Relaxed point defects in SbLiAlCu3O6 (P312)

Each is one defect in a periodic cell, named by the atoms that it adds and removes. Nearby atoms may have rearranged, and its site needn't be the most stable one. Unless it was free, the lattice is the bulk crystal's, which may come from another functional.

One O vacancy (Al8Cu24Li8O47Sb8), loosely relaxed in r2SCAN:
95
Lattice="10.3239 0 0 5.1619 8.9407 0 0 0 11.4567" pbc="T T T"
Sb 0.008 0.002 0.019
Al 2.593 1.497 0.019
Al 7.758 1.501 0.007
Li 5.18 2.992 0.008
Li 10.337 2.991 0.031
Sb 7.773 4.481 0.039
Al 5.176 5.962 0.009
O 1.714 0.139 1.036
O 6.87 0.13 0.994
O 4.216 1.405 1.007
O 9.365 1.407 1.042
O 7.028 2.934 1.043
O 1.861 2.951 1.036
O 4.28 4.612 1.019
O 6.79 5.89 1.037
O 11.955 5.904 0.969
O 4.436 7.401 1.03
O 9.607 7.416 0.984
O 9.459 4.652 1.09
Cu 6.915 0.026 2.84
Cu 4.293 1.5 2.847
Cu 12.108 5.996 2.801
Cu 9.406 7.505 2.823
Cu 1.754 0.009 2.875
Cu 9.453 1.553 2.881
Cu 6.876 2.954 2.882
Cu 11.985 2.963 2.883
Cu 4.333 4.501 2.862
Cu 6.856 5.975 2.88
Cu 4.299 7.41 2.875
Cu 9.674 4.792 3.035
O 12.132 6.092 4.628
O 4.284 1.638 4.689
O 9.44 1.694 4.727
O 6.773 2.921 4.727
O 11.889 2.852 4.736
O 4.422 4.416 4.708
O 6.851 6.074 4.72
O 14.526 7.388 4.721
O 9.307 7.495 4.662
O 6.974 8.877 4.719
O 12.173 8.9 4.685
Sb 10.257 5.846 5.423
Sb 2.603 1.45 5.718
Sb 7.72 1.487 5.72
Al 5.141 2.983 5.73
Li 12.873 4.473 5.738
Sb 5.142 5.963 5.731
Al 7.754 7.429 5.733
Al 12.858 7.423 5.716
Li 10.32 8.855 5.74
Li 5.162 8.885 5.753
Al 10.383 2.823 5.891
Li 7.629 4.482 5.94
O 11.223 7.232 6.63
O 6.029 1.633 6.746
O 3.53 2.875 6.743
O 8.712 2.913 6.742
O 10.996 4.354 6.671
O 8.622 6.051 6.681
O 0.912 1.511 6.8
O 5.846 4.413 6.778
O 13.77 6.096 6.75
O 6.133 7.345 6.763
O 8.481 8.869 6.754
O 13.593 8.885 6.752
Cu 11.093 4.497 8.534
Cu 8.68 5.942 8.54
Cu 11.094 7.312 8.486
Cu 3.397 0.01 8.593
Cu 8.564 0.026 8.595
Cu 0.937 1.458 8.639
Cu 6.069 1.545 8.589
Cu 3.434 2.92 8.591
Cu 8.613 2.984 8.609
Cu 5.979 4.488 8.624
Cu 3.481 5.99 8.589
Cu 6.032 7.401 8.607
O 3.458 0.148 10.429
O 8.643 0.151 10.438
O 6.148 1.429 10.428
O 3.319 2.93 10.436
O 11.207 4.604 10.403
O 3.57 5.878 10.426
O 8.723 5.858 10.416
O 11.043 7.409 10.363
O 0.974 1.418 10.474
O 8.5 2.945 10.461
O 6.069 4.609 10.464
O 5.908 7.407 10.451
Sb 5.175 0.005 11.414
Sb 2.585 4.477 11.434
Al 10.332 5.968 11.429
Li 7.756 7.458 11.439
Li 12.916 7.456 11.407

One O vacancy (Al8Cu24Li8O47Sb8), loosely relaxed in HSE06:
95
Lattice="10.3239 0 0 5.1619 8.9407 0 0 0 11.4567" pbc="T T T"
Sb 0.01 0.002 0.023
Al 2.595 1.498 0.021
Al 7.758 1.501 0.009
Li 5.181 2.992 0.011
Li 10.337 2.992 0.035
Sb 7.776 4.48 0.038
Al 5.178 5.961 0.009
O 1.702 0.142 1.036
O 6.857 0.132 0.988
O 4.221 1.392 1.003
O 9.368 1.391 1.043
O 7.04 2.945 1.042
O 1.871 2.963 1.033
O 4.266 4.617 1.015
O 6.796 5.877 1.032
O 11.954 5.891 0.96
O 4.445 7.409 1.028
O 9.616 7.424 0.974
O 9.443 4.656 1.089
Cu 6.912 0.027 2.837
Cu 4.288 1.505 2.848
Cu 12.101 6.003 2.795
Cu 9.42 7.513 2.816
Cu 1.741 0.015 2.879
Cu 9.451 1.546 2.887
Cu 6.896 2.969 2.885
Cu 12.01 2.96 2.885
Cu 4.325 4.496 2.863
Cu 6.859 5.968 2.877
Cu 4.312 7.426 2.876
Cu 9.626 4.77 3.061
O 12.118 6.098 4.623
O 4.269 1.644 4.695
O 9.428 1.698 4.738
O 11.89 2.83 4.741
O 6.781 2.911 4.734
O 4.434 4.426 4.713
O 6.837 6.077 4.719
O 14.534 7.38 4.728
O 9.309 7.485 4.657
O 6.98 8.888 4.727
O 12.187 8.913 4.685
Sb 10.256 5.849 5.421
Sb 2.604 1.45 5.724
Sb 7.72 1.487 5.726
Al 5.142 2.984 5.731
Li 12.87 4.475 5.728
Sb 5.143 5.963 5.733
Al 7.754 7.428 5.726
Al 12.859 7.421 5.708
Li 10.319 8.851 5.731
Li 5.164 8.882 5.757
Al 10.383 2.82 5.896
Li 7.627 4.485 5.95
O 11.215 7.216 6.612
O 6.038 1.633 6.743
O 3.525 2.865 6.741
O 8.706 2.896 6.744
O 10.978 4.364 6.656
O 8.635 6.05 6.665
O 13.78 6.1 6.744
O 13.583 8.893 6.748
O 0.923 1.519 6.805
O 5.841 4.423 6.777
O 6.132 7.332 6.759
O 8.476 8.874 6.751
Cu 11.117 4.487 8.529
Cu 8.664 5.944 8.535
Cu 11.108 7.339 8.477
Cu 3.414 0.008 8.593
Cu 8.567 0.019 8.597
Cu 0.925 1.457 8.648
Cu 6.06 1.523 8.589
Cu 3.429 2.935 8.592
Cu 8.61 2.971 8.613
Cu 5.985 4.488 8.627
Cu 3.471 5.98 8.587
Cu 6.027 7.408 8.607
O 3.471 0.153 10.432
O 8.658 0.153 10.446
O 6.145 1.417 10.432
O 3.31 2.94 10.441
O 11.224 4.608 10.402
O 8.72 5.842 10.414
O 3.567 5.865 10.428
O 11.032 7.421 10.358
O 0.97 1.407 10.485
O 8.495 2.951 10.469
O 6.083 4.61 10.471
O 5.9 7.419 10.455
Sb 5.176 0.006 11.411
Sb 2.585 4.478 11.433
Al 10.33 5.967 11.424
Li 7.756 7.458 11.437
Li 12.914 7.455 11.406
